Relaxed structures: P63mc ZnS(10-10) [4H polytype] on C2/m AlNbO4(001)

1 cell of ZnS(10-10) on 2 of AlNbO4(001), with [1-210] along [010]; the film is strained by −1.1% and −2.6% in the plane and +1.6% along its normal. The learned potential PET-MAD placed the film on the substrate, for up to three pairs of terminations. DFT then relaxed up to 6 Å on each side of the interface, with the rest of the substrate held and the rest of the film rigid, and the same atoms of each slab alone.

The strained slab of P63mc ZnS(10-10) [4H polytype] alone (24 S and 24 Zn atoms), relaxed in r2SCAN+rVV10:
48
Lattice="3.7549 0 0 0 12.1071 0 0 0 33.6" pbc="T T F"
S 1.868 7.688 7.09
Zn 1.87 9.704 7.84
Zn 3.746 6.907 8.191
S 3.747 4.648 8.329
S 3.747 10.855 8.425
Zn 3.746 0.899 9.014
Zn 1.869 4.322 9.526
S 1.868 1.869 9.668
S 3.748 7.768 10.549
Zn 3.748 10.024 10.721
S 1.871 4.823 11.811
Zn 1.871 7.125 11.756
S 1.871 10.864 11.78
Zn 1.87 1.06 11.86
S 3.747 1.801 12.935
Zn 3.749 4.103 12.922
S 1.872 7.855 13.988
Zn 1.872 10.157 14.002
Zn 3.748 1.082 15.136
S 3.75 4.832 15.126
Zn 3.749 7.134 15.125
S 3.75 10.886 15.138
S 1.87 1.801 16.274
Zn 1.872 4.103 16.261
S 3.749 7.855 17.327
Zn 3.749 10.157 17.341
Zn 1.87 1.082 18.475
S 1.872 4.832 18.465
Zn 1.872 7.134 18.464
S 1.872 10.886 18.477
S 3.747 1.801 19.613
Zn 3.749 4.103 19.6
S 1.872 7.855 20.666
Zn 1.872 10.157 20.68
Zn 3.749 7.098 21.727
Zn 3.748 1.074 21.833
S 3.75 4.803 21.827
S 3.749 10.877 21.794
Zn 1.872 3.97 22.891
S 1.871 1.706 23.049
S 3.748 7.921 23.919
Zn 3.749 10.372 24.071
Zn 1.871 6.952 24.57
S 1.872 4.806 25.181
S 1.871 10.698 25.266
Zn 1.873 0.85 25.387
Zn 3.749 3.654 25.767
S 3.75 1.633 26.489
